Relaxed structures from a DFT study of the Σ57 (227)[1-10] symmetric tilt grain boundary in CsCl-type NiAl

They can include metastable forms and reference structures, such as a clean host or a free molecule. Learned potentials proposed many of the starting structures, and made any amorphous part.

One form of the boundary (66 Al and 66 Ni atoms), relaxed in r2SCAN:
132
Lattice="4.05 0 0 -2.025 15.2883 0 0 0 25.7049" pbc="T T T"
Al 0 2.068 0.119
Ni 2.025 6.362 0.381
Al 0 10.58 0.439
Ni 2.025 14.901 0.648
Al 2.025 3.97 0.936
Ni 0 8.197 1.115
Al 2.025 12.453 1.19
Ni 2.025 1.496 1.378
Al 0 5.813 1.737
Ni 2.025 10.043 1.825
Al 0 14.308 1.9
Ni 0 3.397 2.216
Al 2.025 7.687 2.499
Ni 0 11.903 2.48
Al 0 0.951 2.694
Ni 2.025 5.371 3.209
Al 0 9.545 3.218
Ni 2.025 13.843 3.321
Al 2.025 2.881 3.45
Ni 0 7.134 3.826
Ni 2.025 0.361 3.859
Al 2.025 11.356 3.862
Al 0 4.733 4.38
Al 0 13.289 4.502
Ni 2.025 8.999 4.584
Ni 0 2.321 4.655
Ni 0 10.93 5.367
Ni 2.025 4.008 5.698
Al 2.025 6.489 5.677
Al 2.025 15.06 5.685
Al 2.025 1.593 5.782
Al 0 8.478 5.827
Ni 2.025 12.678 5.769
Ni 0 1.881 7.032
Al 0 4.359 7.115
Ni 2.025 8.53 7.147
Al 0 12.887 7.068
Al 2.025 10.98 7.471
Ni 2.025 0.071 7.591
Ni 0 6.858 7.686
Al 2.025 2.68 8.108
Ni 2.025 5.204 8.121
Ni 2.025 13.517 8.233
Al 0 9.234 8.407
Al 0 0.572 8.899
Ni 0 11.588 9.086
Al 2.025 7.346 9.168
Ni 0 3.027 9.377
Al 0 14.008 9.614
Ni 2.025 9.748 9.685
Al 0 5.484 9.754
Ni 2.025 1.202 10.158
Al 2.025 12.139 10.334
Ni 0 7.865 10.512
Al 2.025 3.678 10.61
Ni 2.025 14.564 10.908
Al 0 10.258 11.125
Ni 2.025 6.049 11.227
Al 0 1.737 11.447
Ni 0 12.68 11.685
Ni 0 4.178 11.877
Al 2.025 8.426 11.853
Al 0 15.131 12.193
Ni 2.025 10.801 12.485
Al 0 6.551 12.585
Ni 2.025 2.298 12.707
Al 2.025 13.221 12.971
Ni 0 8.926 13.233
Al 2.025 4.708 13.291
Ni 0 0.387 13.501
Al 0 11.318 13.789
Al 0 2.835 14.043
Ni 2.025 7.091 13.968
Ni 0 13.792 14.231
Al 2.025 9.475 14.589
Ni 0 5.245 14.677
Al 2.025 0.98 14.752
Ni 2.025 11.891 15.068
Ni 2.025 3.385 15.332
Al 0 7.601 15.351
Al 2.025 14.337 15.546
Al 2.025 5.743 16.071
Ni 0 9.917 16.061
Ni 0 1.446 16.174
Al 0 12.408 16.303
Al 0 3.932 16.714
Ni 2.025 8.154 16.678
Ni 0 14.928 16.711
Al 2.025 10.555 17.232
Al 2.025 2 17.354
Ni 0 6.29 17.437
Ni 2.025 12.967 17.508
Ni 2.025 4.359 18.219
Al 0 0.228 18.537
Al 0 8.799 18.529
Ni 0 2.61 18.622
Ni 0 11.28 18.55
Al 0 13.695 18.634
Al 2.025 6.81 18.679
Al 2.025 2.401 19.92
Ni 2.025 13.408 19.884
Ni 0 6.759 20
Al 2.025 10.929 19.968
Al 0 4.308 20.324
Ni 0 15.217 20.444
Ni 2.025 8.43 20.539
Ni 0 10.084 20.973
Al 0 12.608 20.961
Ni 0 1.771 21.086
Al 2.025 6.054 21.259
Al 2.025 14.716 21.751
Ni 2.025 3.7 21.938
Al 0 7.943 22.021
Ni 2.025 12.261 22.229
Al 2.025 1.28 22.467
Ni 0 5.54 22.537
Al 2.025 9.804 22.606
Ni 0 14.086 23.01
Al 0 3.149 23.186
Ni 2.025 7.423 23.364
Al 0 11.611 23.462
Ni 0 0.725 23.76
Al 2.025 5.03 23.977
Ni 0 9.239 24.08
Al 2.025 13.551 24.299
Ni 2.025 2.609 24.538
Al 0 6.862 24.706
Ni 2.025 11.11 24.73
Al 2.025 0.157 25.045
Ni 0 4.488 25.337
Al 2.025 8.737 25.437
Ni 0 12.99 25.56

One form of the boundary (66 Al and 66 Ni atoms), relaxed in r2SCAN:
132
Lattice="4.05 0 0 -2.025 15.2883 0 0 0 25.7582" pbc="T T T"
Al 1.012 0.049 0.18
Ni 3.037 4.294 0.255
Al 1.012 8.569 0.41
Ni -1.012 12.874 0.626
Al 3.037 1.895 0.972
Ni 1.012 6.217 1.08
Al -1.012 10.442 1.135
Ni 1.012 14.727 1.413
Al 1.012 3.758 1.585
Ni -1.012 8.053 1.773
Al 1.012 12.258 1.875
Al 3.037 5.679 2.274
Ni 1.012 1.5 2.432
Ni 1.012 9.888 2.441
Al -1.012 14.269 2.767
Ni 3.037 3.28 3.043
Ni -1.012 11.736 3.283
Al 1.012 7.465 3.4
Ni 1.012 5.036 3.501
Al 3.037 0.736 3.586
Al -1.012 9.395 3.76
Ni 1.012 13.506 3.799
Al 1.012 11.207 4.691
Al 3.037 5.054 4.787
Ni 1.012 0.612 4.926
Al 1.012 3.081 4.914
Ni 3.037 7.473 5.073
Al -1.012 13.058 5.321
Ni -1.012 10.506 5.815
Ni 1.012 5.958 5.872
Ni 1.012 14.529 5.871
Al 3.037 1.567 6.174
Al 1.012 8.487 6.18
Ni 3.037 3.909 6.793
Al -1.012 14.99 7.126
Al 3.037 6.403 7.226
Ni 1.012 10.686 7.196
Ni 1.012 2.179 7.381
Ni -1.012 8.844 7.712
Al 1.012 13.081 7.688
Al 1.012 4.568 7.959
Ni 3.037 0.215 8.341
Al -1.012 11.279 8.323
Ni 1.012 7.038 8.409
Al 3.037 2.631 8.817
Al 1.012 9.357 9.138
Ni -1.012 13.66 9.155
Ni 3.037 5.064 9.311
Al 1.012 0.804 9.617
Ni 1.012 11.765 9.72
Al 3.037 7.516 9.825
Ni 1.012 3.228 10.101
Al 1.012 14.185 10.409
Ni -1.012 9.921 10.468
Al 1.012 5.666 10.579
Ni 3.037 1.316 10.895
Al -1.012 12.303 11.114
Ni 1.012 8.046 11.22
Al 3.037 3.749 11.406
Al 1.012 10.43 11.826
Ni -1.012 14.72 11.754
Ni 3.037 6.169 11.914
Al 1.012 1.871 12.199
Al -1.012 8.57 12.544
Ni 1.012 12.842 12.454
Ni 1.012 4.321 12.69
Ni -1.012 10.995 13.134
Al 1.012 15.24 13.059
Al 1.012 6.719 13.289
Ni 3.037 2.414 13.505
Al -1.012 13.394 13.851
Al 3.037 4.846 14.014
Ni 1.012 9.072 13.96
Ni 1.012 0.561 14.292
Al 1.012 11.53 14.465
Ni 3.037 7.235 14.652
Al 1.012 3.03 14.754
Al -1.012 9.609 15.153
Ni 1.012 5.4 15.32
Ni 1.012 13.788 15.311
Al 3.037 1.02 15.646
Ni -1.012 12.009 15.922
Ni 3.037 3.552 16.162
Al 1.012 7.823 16.279
Ni 1.012 10.252 16.38
Al -1.012 14.552 16.465
Al 3.037 5.894 16.639
Ni 1.012 1.782 16.678
Al 1.012 4.081 17.57
Al -1.012 10.235 17.666
Al 1.012 12.208 17.793
Ni 1.012 14.676 17.805
Ni -1.012 7.815 17.952
Al 3.037 2.23 18.2
Ni 1.012 0.759 18.75
Ni 3.037 4.782 18.694
Ni 1.012 9.33 18.751
Al 1.012 6.802 19.06
Al -1.012 13.721 19.053
Ni -1.012 11.379 19.672
Al 3.037 0.298 20.005
Ni 1.012 4.603 20.075
Al -1.012 8.885 20.105
Ni 1.012 13.109 20.26
Al 1.012 2.208 20.567
Ni 3.037 6.445 20.591
Al 1.012 10.72 20.838
Al 3.037 4.009 21.202
Ni -1.012 15.073 21.22
Ni 1.012 8.251 21.288
Al -1.012 12.657 21.697
Ni 3.037 1.628 22.034
Al 1.012 5.932 22.017
Ni -1.012 10.225 22.19
Al 1.012 14.484 22.496
Ni 1.012 3.524 22.599
Al -1.012 7.772 22.704
Ni 1.012 12.06 22.98
Al 1.012 1.103 23.288
Ni 3.037 5.368 23.348
Al 1.012 9.623 23.458
Ni -1.012 13.972 23.774
Al 3.037 2.985 23.993
Ni 1.012 7.242 24.099
Al -1.012 11.539 24.285
Ni 3.037 0.569 24.634
Al 1.012 4.858 24.705
Ni -1.012 9.119 24.793
Al 1.012 13.417 25.078
Ni 1.012 2.446 25.333
Al 3.037 6.719 25.423
Ni 1.012 10.967 25.569

One form of the boundary (68 Al and 68 Ni atoms), relaxed in r2SCAN:
136
Lattice="4.05 0 0 -2.025 15.2883 0 0 0 26.4217" pbc="T T T"
Ni 3.037 3.91 0.144
Al 1.012 8.236 0.47
Al 3.037 1.464 0.643
Ni -1.012 12.515 0.632
Ni 1.012 5.942 1.189
Al -1.012 10.136 1.226
Ni 1.012 14.414 1.328
Al 1.012 3.452 1.461
Ni -1.012 7.713 1.853
Ni 1.012 0.937 2.026
Al 1.012 11.979 1.992
Al 3.037 5.211 2.337
Ni 3.037 2.756 2.517
Ni 1.012 9.544 2.493
Al -1.012 13.869 2.642
Al 3.037 0.513 3.504
Ni -1.012 11.599 3.454
Al 1.012 7.302 3.613
Ni 1.012 4.855 3.673
Al -1.012 9.245 3.817
Al 1.012 2.272 3.987
Ni 1.012 13.393 3.965
Ni -1.012 15.155 4.616
Ni 3.037 3.498 4.686
Al 1.012 11.044 4.743
Al 3.037 5.781 4.984
Al -1.012 12.914 5.642
Ni -1.012 7.976 5.7
Al 1.012 3.96 5.918
Ni -1.012 10.47 5.961
Ni 1.012 14.749 5.965
Ni 1.012 6.401 6.205
Al 3.037 1.886 6.355
Al 1.012 8.863 6.634
Al 1.012 0.092 7.123
Ni 3.037 4.352 7.127
Ni 1.012 11.2 7.3
Al 3.037 6.746 7.661
Ni 1.012 2.513 7.862
Al 1.012 13.505 7.927
Ni -1.012 9.169 8.122
Ni 3.037 0.623 8.435
Al 1.012 4.957 8.403
Al -1.012 11.624 8.52
Ni 1.012 7.397 8.846
Al 3.037 3.029 9.132
Ni -1.012 14.064 9.283
Al 1.012 9.768 9.41
Ni 3.037 5.434 9.69
Al 1.012 1.163 9.829
Ni 1.012 12.154 9.925
Al -1.012 7.882 10.233
Ni 1.012 3.58 10.473
Al 1.012 14.583 10.549
Ni -1.012 10.279 10.78
Al 1.012 6.013 10.994
Ni 3.037 1.699 11.144
Al -1.012 12.679 11.268
Ni 1.012 8.398 11.599
Al 3.037 4.117 11.777
Ni -1.012 15.126 11.855
Al 1.012 10.788 12.093
Ni 3.037 6.534 12.321
Al 1.012 2.241 12.508
Ni 1.012 13.229 12.586
Al -1.012 8.94 12.943
Ni 1.012 4.658 13.109
Al 3.037 0.377 13.185
Ni -1.012 11.379 13.355
Al 1.012 7.052 13.681
Ni 3.037 2.774 13.843
Al -1.012 13.824 13.854
Al 3.037 5.152 14.437
Ni 1.012 9.347 14.4
Ni 1.012 0.874 14.539
Al 1.012 11.837 14.672
Ni 3.037 7.575 15.064
Al 1.012 3.309 15.203
Ni 1.012 14.351 15.237
Al -1.012 10.077 15.548
Ni 1.012 5.744 15.704
Ni -1.012 12.532 15.728
Al 3.037 1.42 15.853
Ni 3.037 3.689 16.665
Al -1.012 14.775 16.715
Al 1.012 7.986 16.824
Ni 1.012 10.433 16.884
Al 3.037 6.043 17.028
Ni 1.012 1.896 17.176
Al 1.012 13.016 17.198
Ni 3.037 0.133 17.827
Ni -1.012 11.791 17.897
Al 1.012 4.244 17.953
Al -1.012 9.508 18.195
Al 3.037 2.374 18.853
Ni 3.037 7.312 18.911
Al 1.012 11.328 19.129
Ni 1.012 0.54 19.176
Ni 3.037 4.818 19.172
Ni 1.012 8.887 19.416
Al -1.012 13.402 19.566
Al 1.012 6.425 19.845
Ni -1.012 10.936 20.338
Al 1.012 15.196 20.334
Ni 1.012 4.089 20.511
Al -1.012 8.543 20.872
Al 1.012 1.783 21.138
Ni 1.012 12.775 21.073
Ni 3.037 6.12 21.333
Al 1.012 10.331 21.614
Ni -1.012 14.665 21.646
Al 3.037 3.665 21.731
Ni 1.012 7.891 22.057
Al -1.012 12.259 22.343
Ni 3.037 1.224 22.494
Al 1.012 5.52 22.621
Ni -1.012 9.854 22.901
Al 1.012 14.125 23.04
Ni 1.012 3.134 23.136
Al 3.037 7.406 23.444
Ni 1.012 11.708 23.683
Al 1.012 0.706 23.76
Ni 3.037 5.009 23.991
Al 1.012 9.275 24.205
Ni -1.012 13.59 24.355
Al 3.037 2.61 24.479
Ni 1.012 6.891 24.809
Al -1.012 11.171 24.988
Ni 3.037 0.163 25.066
Al 1.012 4.5 25.304
Ni -1.012 8.755 25.532
Al 1.012 13.047 25.719
Ni 1.012 2.06 25.797
Al 3.037 6.348 26.154
Ni 1.012 10.631 26.32
Al -1.012 14.911 26.396

The cleaved cell (66 Al and 66 Ni atoms), relaxed in r2SCAN:
132
Lattice="4.05 0 0 -2.025 15.2883 0 0 0 38.7049" pbc="T T F"
Ni 0 1.924 6.911
Al 0 13.038 7.057
Al 0 4.37 7.324
Ni 2.025 8.61 7.305
Ni 2.025 0.083 7.61
Al 2.025 11.027 7.688
Al 2.025 2.541 7.948
Ni 0 6.744 7.966
Ni 2.025 13.459 8.22
Al 0 9.214 8.372
Ni 2.025 4.958 8.599
Al 0 0.587 8.819
Ni 0 11.63 9.053
Al 2.025 7.322 9.215
Ni 0 3.065 9.393
Al 0 14.055 9.624
Ni 2.025 9.761 9.833
Al 0 5.48 9.975
Ni 2.025 1.223 10.132
Al 2.025 12.168 10.364
Ni 0 7.897 10.556
Al 2.025 3.631 10.677
Ni 2.025 14.588 10.928
Al 0 10.291 11.142
Ni 2.025 6.028 11.303
Al 0 1.734 11.454
Ni 0 12.716 11.711
Al 2.025 8.423 11.904
Ni 0 4.156 12.038
Al 0 15.154 12.203
Ni 2.025 10.817 12.509
Al 0 6.558 12.641
Ni 2.025 2.291 12.74
Al 2.025 13.237 12.986
Ni 0 8.93 13.254
Al 2.025 4.699 13.362
Ni 0 0.388 13.535
Al 0 11.319 13.811
Ni 2.025 7.085 13.995
Al 0 2.807 14.106
Ni 0 13.797 14.25
Al 2.025 9.474 14.618
Ni 0 5.233 14.73
Al 2.025 0.968 14.788
Ni 2.025 11.888 15.078
Ni 2.025 3.373 15.385
Al 0 7.605 15.374
Al 2.025 14.328 15.569
Al 2.025 5.738 16.107
Ni 0 9.911 16.109
Ni 0 1.425 16.209
Al 0 12.397 16.327
Ni 2.025 8.153 16.707
Ni 0 14.901 16.741
Al 0 3.921 16.759
Al 2.025 10.553 17.26
Al 2.025 1.979 17.387
Ni 0 6.285 17.45
Ni 2.025 12.965 17.535
Ni 2.025 4.347 18.268
Al 0 0.209 18.559
Ni 0 2.586 18.649
Al 0 8.795 18.566
Ni 0 11.271 18.577
Al 2.025 6.807 18.694
Al 0 13.679 18.673
Al 2.025 2.376 19.949
Ni 2.025 13.415 19.926
Ni 0 6.732 20.01
Al 2.025 10.941 20.006
Al 0 4.282 20.347
Ni 2.025 8.427 20.543
Ni 0 15.205 20.483
Ni 0 10.089 20.999
Al 0 12.616 21.013
Ni 0 1.748 21.106
Al 2.025 6.038 21.263
Al 2.025 14.709 21.807
Ni 2.025 3.677 21.951
Al 0 7.938 22.02
Ni 2.025 12.271 22.291
Al 2.025 1.264 22.508
Ni 0 5.523 22.541
Al 2.025 9.808 22.623
Ni 0 14.096 23.079
Al 0 3.122 23.195
Ni 2.025 7.414 23.355
Al 0 11.63 23.514
Ni 0 0.716 23.822
Al 2.025 5.018 23.962
Ni 0 9.244 24.084
Al 2.025 13.564 24.365
Ni 2.025 2.603 24.566
Al 0 6.854 24.678
Ni 2.025 11.119 24.764
Al 2.025 0.175 25.12
Ni 0 4.478 25.278
Al 2.025 8.733 25.412
Ni 0 13.034 25.653
Al 0 2.071 25.884
Ni 2.025 6.337 26.05
Al 0 10.616 26.154
Ni 2.025 14.922 26.433
Al 2.025 3.943 26.631
Ni 0 8.205 26.757
Al 2.025 12.479 26.94
Ni 2.025 1.516 27.169
Al 0 5.806 27.386
Ni 2.025 10.078 27.452
Al 0 14.372 27.742
Ni 0 3.412 27.968
Al 2.025 7.69 28.125
Ni 0 11.964 28.246
Al 0 0.978 28.521
Ni 2.025 5.275 28.73
Al 0 9.553 28.808
Ni 2.025 13.832 29.023
Al 2.025 2.833 29.226
Ni 0 7.158 29.444
Al 2.025 11.363 29.569
Ni 2.025 0.412 29.803
Al 0 4.731 30.15
Ni 2.025 8.978 30.257
Al 0 13.291 30.459
Ni 0 2.268 30.664
Al 2.025 6.578 30.828
Ni 0 10.861 30.81
Ni 2.025 4.092 31.192
Al 2.025 15.088 31.162
Al 0 8.565 31.432
Ni 2.025 12.648 31.498
Al 2.025 1.772 31.794

The cleaved cell (66 Al and 66 Ni atoms), relaxed in r2SCAN:
132
Lattice="4.05 0 0 -2.025 15.2883 0 0 0 38.7049" pbc="T T F"
Al 2.025 1.474 6.444
Ni 2.025 3.799 6.974
Al 2.025 6.287 7.397
Ni 0 2.041 7.564
Al 0 13.036 7.848
Al 0 4.458 7.986
Ni 2.025 8.594 8.1
Ni 2.025 0.091 8.352
Al 2.025 11.076 8.472
Ni 0 6.858 8.676
Al 2.025 2.519 8.943
Ni 2.025 13.491 9.004
Al 0 9.267 9.153
Ni 2.025 4.948 9.431
Al 0 0.628 9.575
Ni 0 11.657 9.848
Al 2.025 7.355 10.061
Ni 0 3.105 10.151
Al 0 14.058 10.418
Ni 2.025 9.777 10.59
Al 0 5.504 10.745
Ni 2.025 1.172 10.949
Al 2.025 12.19 11.149
Ni 0 7.914 11.336
Al 2.025 3.625 11.51
Ni 2.025 14.619 11.716
Al 0 10.307 11.923
Ni 2.025 6.028 12.106
Al 0 1.753 12.236
Ni 0 12.727 12.5
Al 2.025 8.439 12.688
Ni 0 4.167 12.832
Al 0 15.155 13.013
Ni 2.025 10.832 13.289
Al 0 6.57 13.433
Ni 2.025 2.296 13.557
Al 2.025 13.248 13.78
Ni 0 8.946 14.029
Al 2.025 4.71 14.168
Ni 0 0.409 14.331
Al 0 11.335 14.601
Ni 2.025 7.104 14.787
Al 0 2.824 14.911
Ni 0 13.807 15.046
Al 2.025 9.493 15.397
Ni 0 5.25 15.538
Al 2.025 0.977 15.594
Ni 2.025 11.898 15.882
Ni 2.025 3.385 16.194
Al 0 7.625 16.159
Al 2.025 14.335 16.365
Al 2.025 5.753 16.897
Ni 0 9.931 16.887
Ni 0 1.429 17.013
Al 0 12.41 17.12
Ni 2.025 8.17 17.487
Ni 0 14.91 17.54
Al 0 3.931 17.565
Al 2.025 10.561 18.05
Al 2.025 1.984 18.188
Ni 0 6.3 18.228
Ni 2.025 12.972 18.336
Ni 2.025 4.354 19.061
Al 0 0.21 19.363
Al 0 8.803 19.356
Ni 0 11.276 19.373
Ni 0 2.585 19.45
Al 2.025 6.822 19.475
Al 0 13.684 19.466
Al 2.025 2.373 20.748
Ni 2.025 13.411 20.719
Ni 0 6.726 20.786
Al 2.025 10.937 20.791
Al 0 4.279 21.144
Ni 2.025 8.428 21.34
Ni 0 15.205 21.281
Ni 0 10.117 21.828
Al 0 12.629 21.804
Ni 0 1.751 21.918
Al 2.025 6.036 22.042
Al 2.025 14.708 22.596
Ni 2.025 3.681 22.741
Al 0 7.935 22.794
Ni 2.025 12.258 23.06
Al 2.025 1.272 23.305
Ni 0 5.526 23.318
Al 2.025 9.805 23.414
Ni 0 14.107 23.868
Al 0 3.131 23.994
Ni 2.025 7.411 24.14
Al 0 11.629 24.296
Ni 0 0.717 24.615
Al 2.025 5.018 24.751
Ni 0 9.245 24.848
Al 2.025 13.55 25.133
Ni 2.025 2.613 25.369
Al 0 6.854 25.459
Ni 2.025 11.115 25.543
Al 2.025 0.188 25.921
Ni 0 4.476 26.078
Al 2.025 8.735 26.2
Ni 0 13.034 26.426
Al 0 2.07 26.674
Ni 2.025 6.35 26.822
Al 0 10.602 26.936
Ni 2.025 14.893 27.182
Al 2.025 3.957 27.452
Ni 0 8.181 27.552
Al 2.025 12.45 27.698
Ni 2.025 1.557 27.994
Al 0 5.797 28.156
Ni 2.025 10.041 28.26
Al 0 14.388 28.519
Ni 0 3.388 28.771
Al 2.025 7.65 28.946
Ni 0 11.975 29.029
Al 0 0.939 29.242
Ni 2.025 5.285 29.531
Al 0 9.541 29.569
Ni 2.025 13.804 29.757
Al 2.025 2.875 30.199
Ni 0 7.096 30.232
Al 2.025 11.363 30.346
Ni 2.025 0.442 30.605
Al 0 4.715 30.81
Ni 2.025 9.017 30.95
Ni 0 2.16 31.219
Al 0 13.301 31.224
Ni 0 10.87 31.583
Al 2.025 15.077 31.854
Al 0 8.551 32.116
Ni 2.025 12.661 32.261
